Relaxed surfaces of Sc4P3 (I-43d)

Miller indices refer to the conventional cell with roughly a = 7.9 Å. A slab's termination, or an adsorbate's site, needn't be the most stable one. Unless it was free, the lattice is the bulk crystal's, which may come from another functional.

A (211) slab (24 P and 32 Sc atoms), relaxed in r2SCAN with the first 22 atoms held:
56
Lattice="6.8671 0 0 0 11.2139 0 0 0 27.5436" pbc="T T F"
P 0.572 0.701 11.53
P 4.006 4.906 11.53
Sc 1.979 6.365 12.306
P 6.295 7.71 12.339
P 2.861 9.111 12.339
Sc 5.413 10.456 12.306
P 4.006 1.402 12.744
P 0.572 4.205 12.744
Sc 1.979 0 13.619
Sc 5.413 5.607 13.619
Sc 6.558 2.045 13.924
Sc 3.124 3.562 13.924
Sc 0.929 8.41 14.362
Sc 4.362 8.41 14.362
P 2.861 6.308 14.767
P 6.295 10.513 14.767
Sc 4.268 0.758 15.543
Sc 0.835 4.849 15.543
P 1.717 2.103 15.576
P 5.15 3.504 15.576
P 6.295 7.009 15.981
P 2.861 9.812 15.981
Sc 2.106 1.81 7.665
Sc 5.54 3.797 7.665
P 5.011 6.366 8.13
Sc 6.755 8.303 8.077
Sc 3.321 8.518 8.077
P 1.578 10.455 8.13
Sc 6.473 0.717 9.116
P 4.104 2.192 9.085
P 0.67 3.415 9.085
Sc 3.04 4.89 9.116
P 1.725 7.09 9.528
P 5.159 9.731 9.528
Sc 3.142 0.011 10.283
Sc 6.575 5.596 10.283
Sc 4.259 7.622 10.74
Sc 0.826 9.199 10.74
Sc 2.098 2.765 11.138
Sc 5.532 2.842 11.138
Sc 0.826 0.02 16.784
Sc 4.26 5.586 16.784
Sc 1.984 7.614 17.133
Sc 5.417 9.207 17.133
Sc 3.249 2.752 17.828
Sc 6.683 2.855 17.828
P 5.067 0.644 17.998
P 1.633 4.963 17.998
Sc 6.431 6.495 18.693
Sc 2.998 10.326 18.693
P 4.077 7.803 18.833
P 0.644 9.018 18.833
P 1.601 1.314 19.188
P 5.035 4.293 19.188
Sc 3.162 5.728 19.771
Sc 6.596 11.093 19.771

A (211) slab (24 P and 32 Sc atoms), relaxed in r2SCAN with the first 20 atoms held:
56
Lattice="6.8671 0 0 0 11.2139 0 0 0 27.8487" pbc="T T F"
Sc 1.979 6.365 12.306
P 6.295 7.71 12.339
P 2.861 9.111 12.339
Sc 5.413 10.456 12.306
P 4.006 1.402 12.744
P 0.572 4.205 12.744
Sc 1.979 0 13.619
Sc 5.413 5.607 13.619
Sc 6.558 2.045 13.924
Sc 3.124 3.562 13.924
Sc 0.929 8.41 14.362
Sc 4.362 8.41 14.362
P 2.861 6.308 14.767
P 6.295 10.513 14.767
Sc 4.268 0.758 15.543
Sc 0.835 4.849 15.543
P 1.717 2.103 15.576
P 5.15 3.504 15.576
P 6.295 7.009 15.981
P 2.861 9.812 15.981
Sc 5.599 3.837 7.769
Sc 6.736 8.219 8.103
Sc 3.294 8.438 8.082
P 4.964 6.322 8.157
P 1.52 10.276 8.179
P 4.1 2.204 8.949
Sc 6.574 0.69 9.047
P 0.673 3.368 9.144
Sc 3.005 4.831 9.153
P 5.128 9.737 9.496
P 1.719 7.037 9.567
Sc 3.117 0.041 10.083
Sc 6.57 5.582 10.332
Sc 4.27 7.613 10.749
Sc 0.826 9.171 10.736
Sc 5.521 2.793 11.101
Sc 2.09 2.779 11.208
P 0.588 0.661 11.474
P 4.003 4.888 11.531
Sc 0.841 0.045 16.836
Sc 4.273 5.62 16.793
Sc 1.962 7.625 17.132
Sc 5.459 9.21 17.125
Sc 3.159 2.877 17.582
Sc 6.655 2.875 17.823
P 5.131 0.646 18.017
P 1.602 4.987 17.993
Sc 6.423 6.474 18.697
P 4.095 7.746 18.777
Sc 3.059 10.242 18.766
P 0.65 9.016 18.852
P 1.744 1.34 19.213
P 4.989 4.198 19.3
Sc 3.122 5.731 19.785
Sc 6.636 11.095 19.906
Sc 4.171 1.844 20.147

A (100) slab (18 P and 24 Sc atoms), relaxed in r2SCAN with the first 16 atoms held:
42
Lattice="7.9294 0 0 0 7.9294 0 0 0 26.7942" pbc="T T F"
Sc 4.501 4.501 11.415
Sc 3.429 7.393 11.415
P 3.965 1.982 11.87
Sc 6.483 1.446 12.325
Sc 1.446 2.519 12.325
P 0.991 0 12.861
P 6.938 3.965 12.861
Sc 1.446 5.411 13.397
Sc 6.483 6.483 13.397
P 3.965 5.947 13.852
Sc 3.429 0.536 14.307
Sc 4.501 3.429 14.307
P 5.947 0.991 14.843
P 1.982 2.974 14.843
Sc 0.536 0.536 15.379
Sc 7.393 3.429 15.379
Sc 7.039 3.441 7.766
P 7.807 5.832 7.979
P 4.545 3.824 8.523
Sc 2.356 5.485 8.452
Sc 5.366 6.303 8.572
P 3.167 7.913 8.764
Sc 2.427 2.461 9.485
Sc 5.28 1.431 9.579
P 7.796 2.115 9.858
Sc 0.495 7.587 10.097
Sc 7.524 4.629 10.466
P 2.05 4.951 10.913
P 5.974 6.925 10.909
P 7.924 5.946 15.841
Sc 2.504 5.437 16.154
Sc 5.417 6.477 16.154
P 3.118 0.019 17.008
P 4.798 3.959 17.01
Sc 5.507 1.327 17.418
Sc 2.415 2.652 17.425
P 7.928 1.986 17.675
Sc 7.211 4.535 18.204
Sc 0.716 7.376 18.221
Sc 3.961 5.951 18.708
P 1.695 4.961 18.829
P 6.226 6.947 18.823

A (111) slab (30 P and 40 Sc atoms), relaxed in r2SCAN with the first 28 atoms held:
70
Lattice="11.2139 0 0 5.607 9.7115 0 0 0 27.5835" pbc="T T F"
P 9.111 0.405 11.765
P 1.402 1.619 11.765
P 6.308 7.688 11.765
Sc 13.259 4.418 12.028
Sc 8.41 5.731 12.028
Sc 11.972 9.274 12.028
Sc 5.607 3.237 12.122
P 10.513 4.451 12.91
P 13.317 6.879 12.91
P 9.812 8.093 12.91
Sc 3.562 1.181 13.173
Sc 8.41 2.494 13.173
Sc 4.849 6.037 13.173
Sc 0 0 13.266
P 6.308 1.214 14.054
P 3.504 3.642 14.054
P 7.009 4.856 14.054
Sc 11.972 2.799 14.317
Sc 7.652 7.655 14.317
Sc 14.017 8.969 14.317
Sc 11.214 6.474 14.411
P 2.103 0.405 15.199
P 9.812 1.619 15.199
P 4.906 7.688 15.199
Sc 9.169 4.418 15.462
Sc 14.017 5.731 15.462
Sc 10.456 9.274 15.462
Sc 5.607 3.237 15.555
Sc 11.928 2.476 7.696
Sc 7.394 7.856 7.696
Sc 14.32 9.092 7.696
P 2.296 0.503 8.28
P 9.63 1.736 8.28
P 4.895 7.472 8.28
Sc 9.281 4.429 8.691
Sc 13.952 5.823 8.691
Sc 10.409 9.171 8.691
P 11.932 4.378 9.4
P 9.039 6.901 9.4
P 12.671 8.144 9.4
Sc 0 0 9.767
Sc 7.572 1.251 9.843
Sc 2.904 2.528 9.843
Sc 6.345 5.932 9.843
P 4.929 1.149 10.643
P 7.755 3.694 10.643
P 4.137 4.869 10.643
Sc 11.214 6.474 10.847
Sc 10.475 2.781 10.885
Sc 14.782 7.681 10.885
Sc 8.385 8.961 10.885
P 11.805 4.402 16.346
P 9.123 6.999 16.346
P 12.713 8.023 16.346
Sc 0 0 16.624
Sc 7.549 1.013 16.756
Sc 2.71 2.668 16.756
Sc 6.562 6.03 16.756
P 4.893 1.188 17.482
P 7.738 3.644 17.482
P 4.189 4.88 17.482
Sc 11.214 6.474 17.56
Sc 10.299 2.65 17.717
Sc 14.984 7.594 17.717
Sc 8.359 9.179 17.717
P 9.147 0.374 18.641
P 1.358 1.603 18.641
P 6.317 7.734 18.641
Sc 5.607 3.237 18.652
Sc 0 0 19.827

A (310) slab (30 P and 40 Sc atoms), relaxed in r2SCAN with the first 28 atoms held:
70
Lattice="7.9294 0 0 -3.9647 12.5375 0 0 0 26.785" pbc="T T F"
P 1.982 1.567 11.186
P 3.965 4.702 11.186
Sc 0.536 9.352 11.211
Sc 7.393 0.915 11.448
Sc 5.411 7.183 11.448
P 0.991 11.911 11.499
Sc 1.446 4.1 11.55
Sc 3.429 10.369 11.55
Sc 4.501 1.932 11.787
P 0 6.582 11.812
P -1.982 9.717 11.812
Sc 2.519 6.844 12.465
P -0.991 3.134 12.753
Sc -1.446 11.962 13.041
Sc 4.501 4.337 13.719
P 1.982 9.09 13.693
P 3.965 12.224 13.693
Sc 1.446 2.168 13.955
P 4.956 6.896 14.007
Sc -0.536 8.437 13.955
Sc -0.536 5.354 14.058
Sc 1.446 11.623 14.058
P 3.965 1.567 14.32
P 1.982 4.702 14.32
Sc 4.501 9.455 14.294
Sc 6.483 1.829 14.973
P -0.991 10.657 15.26
Sc 2.519 6.947 15.548
Sc -1.099 4.254 7.745
P 3.096 0.724 7.887
Sc 2.45 9.467 8.232
P 0.007 9.781 8.637
Sc 0.76 1.577 8.684
P 1.307 4.385 8.68
P -1.938 6.469 8.661
Sc 3.514 5.972 8.992
Sc 1.392 12.376 8.95
Sc 3.584 2.871 9.087
Sc -2.46 9.006 9.101
P 3.934 11.447 9.078
P 6.197 2.267 9.265
Sc 0.487 6.944 9.303
Sc -1.464 11.832 9.936
P 2.97 8.121 10.26
Sc 6.428 4.489 10.633
P 5.91 4.079 16.21
Sc -3.4 11.917 16.2
P 0.02 7.231 16.264
Sc 3.472 0.326 16.545
P 1.033 1.923 16.496
Sc 3.428 3.411 16.467
Sc 5.439 6.641 16.539
Sc 1.354 9.677 16.51
Sc 0.489 4.455 16.789
P 3.971 9.142 16.792
P 1.998 12.181 16.88
Sc -1.491 9.445 17.802
P 2.847 5.582 17.858
Sc 6.561 1.912 18.038
P -2.066 11.809 18.705
P 4.123 2.112 18.813
Sc 0.343 6.72 18.828
Sc 3.396 10.952 18.818
Sc 5.302 4.655 18.921
Sc 3.422 7.819 18.854
Sc 1.623 1.875 18.97
P -2.102 7.219 19.237
P 1.235 9.337 19.208
Sc 0.478 11.929 19.183
P -0.165 3.914 19.311

A (332) slab (42 P and 56 Sc atoms), relaxed in r2SCAN with the first 40 atoms held:
98
Lattice="11.2139 0 0 0 13.1495 0 0 0 27.8772" pbc="T T F"
Sc 3.562 3.101 11.676
Sc 7.652 9.676 11.676
P 4.205 0.299 11.905
P 7.009 6.874 11.905
Sc 0 1.955 11.974
Sc 0 8.53 11.974
P 3.504 5.678 12.116
P 7.71 12.253 12.116
P 6.308 3.287 12.539
Sc 0.758 4.894 12.522
P 4.906 9.862 12.539
Sc 10.456 11.469 12.522
Sc 8.41 1.406 13.138
Sc 2.803 7.981 13.138
Sc 2.045 0.113 13.367
Sc 9.169 6.687 13.367
P 9.812 3.885 13.596
P 1.402 10.46 13.596
Sc 5.607 5.541 13.665
Sc 5.607 12.116 13.665
P 2.103 2.69 13.807
P 9.111 9.264 13.807
P 10.513 0.299 14.23
Sc 4.849 1.906 14.212
P 0.701 6.874 14.23
Sc 6.365 8.481 14.212
Sc 2.803 4.992 14.829
Sc 8.41 11.567 14.829
Sc 7.652 3.699 15.058
Sc 3.562 10.274 15.058
P 7.009 0.897 15.286
P 4.205 7.471 15.286
Sc 0 2.552 15.355
Sc 0 9.127 15.355
P 7.71 6.276 15.497
P 3.504 12.851 15.497
P 4.906 3.885 15.92
Sc 10.456 5.492 15.903
P 6.308 10.46 15.92
Sc 0.758 12.067 15.903
Sc 4.887 0.384 7.759
Sc 6.327 6.959 7.759
Sc 3.046 3.888 8.242
Sc 8.168 10.463 8.242
Sc 7.493 2.53 8.439
P 4.001 6.345 8.436
Sc 3.721 9.104 8.439
P 7.213 12.92 8.436
P 7.901 5.085 8.664
P 3.313 11.66 8.664
P 4.939 2.563 9.135
P 6.275 9.138 9.135
Sc 10.393 4.209 9.271
Sc 0.821 10.784 9.271
Sc 2.719 0.819 9.845
Sc 8.495 7.394 9.845
Sc 1.952 6.184 10.067
Sc 9.262 12.758 10.067
P 1.444 3.356 10.168
Sc 5.616 4.909 10.196
P 9.77 9.931 10.168
Sc 5.598 11.484 10.196
P 9.082 2.164 10.439
P 2.132 8.739 10.439
Sc 6.367 1.26 10.865
P 10.535 6.222 10.886
Sc 4.847 7.835 10.865
P 0.679 12.797 10.886
Sc 8.392 4.423 11.496
Sc 2.822 10.998 11.496
Sc 2.78 2.033 16.481
Sc 8.434 8.607 16.481
Sc 9.238 0.633 16.912
Sc 1.976 7.208 16.912
P 1.506 4.441 16.994
Sc 5.619 6.196 16.974
P 9.708 11.015 16.994
Sc 5.595 12.77 16.974
P 9.138 3.389 17.179
P 2.076 9.964 17.179
P 0.65 0.838 17.625
P 10.564 7.413 17.625
Sc 6.58 2.56 17.771
Sc 4.634 9.135 17.771
Sc 8.39 5.794 18.141
Sc 2.823 12.369 18.141
Sc 0.037 3.08 18.443
Sc 3.774 4.295 18.399
Sc 11.177 9.654 18.443
Sc 7.44 10.87 18.399
P 4.125 1.607 18.66
P 7.089 8.182 18.66
P 7.645 0.337 18.889
P 3.569 6.911 18.889
P 6.326 4.622 19.285
P 4.888 11.197 19.285
Sc 5.558 0.229 20.095
Sc 5.656 6.803 20.095

A (321) slab (30 P and 40 Sc atoms), relaxed in r2SCAN with the first 29 atoms held:
70
Lattice="6.8671 0 0 -2.289 17.1296 0 0 0 26.6426" pbc="T T F"
P 0.572 12.694 11.18
Sc 4.268 5.456 11.402
Sc 3.124 14.021 11.402
P 4.006 2.6 11.71
Sc 0.835 6.945 11.688
Sc 3.124 9.011 11.775
P 1.717 16.059 12.24
Sc 1.979 3.886 12.748
P 0.572 1.682 12.77
Sc -0.31 14.517 12.835
P -0.572 5.2 13.035
P 0.572 9.482 13.035
Sc -1.36 11.624 13.035
Sc 2.073 11.624 13.035
P 2.861 6.577 13.3
Sc 5.413 7.903 13.521
Sc 4.268 16.468 13.521
Sc 3.124 0.827 13.808
P 4.006 13.612 13.829
Sc 5.413 2.893 13.895
P 4.006 9.941 14.359
P 0.572 12.694 14.889
Sc 1.979 14.898 14.867
Sc 1.979 8.399 14.954
P 2.861 3.365 15.154
Sc 0.929 5.506 15.154
Sc 4.362 5.506 15.154
P -0.572 16.212 15.154
P 5.15 0.459 15.419
Sc 5.513 2.282 7.85
P 3.01 13.802 8.579
Sc 4.115 16.134 8.58
P 4.037 0.379 8.704
P 4.947 4.693 8.671
Sc -0.156 6.61 8.938
Sc 3.276 6.853 9.008
P 0.618 1.541 9.068
Sc 2.982 3.015 9.378
P 1.558 8.748 9.436
Sc 2.1 11.544 9.42
Sc -1.524 13.106 9.63
Sc 0.979 15.124 9.626
P 1.696 5.128 10.117
Sc -0.309 3.531 10.637
P 5.144 7.741 10.658
Sc -0.404 9.939 10.667
P -1.642 15.525 10.827
Sc 5.504 0.636 10.927
Sc 2.072 0.573 10.966
P 4.052 11.308 10.97
Sc 0.836 1.721 15.624
Sc -0.312 10.314 15.608
P -0.652 7.568 15.929
Sc 3.115 11.852 15.917
Sc -1.459 13.899 15.94
P 6.272 3.861 16.446
Sc 4.328 2.276 16.944
Sc 4.145 8.867 16.912
P 2.731 6.479 17.072
P 1.79 10.124 17.308
P 2.767 14.351 17.284
Sc 0.892 16.375 17.324
Sc 4.491 16.425 17.296
P 5.215 11.347 17.549
Sc 1.752 3.968 17.551
Sc 0.712 12.664 17.656
Sc 0.856 7.906 17.839
P 2.05 1.455 18.027
P -0.693 14.745 18.53
Sc 4.306 13.221 18.85
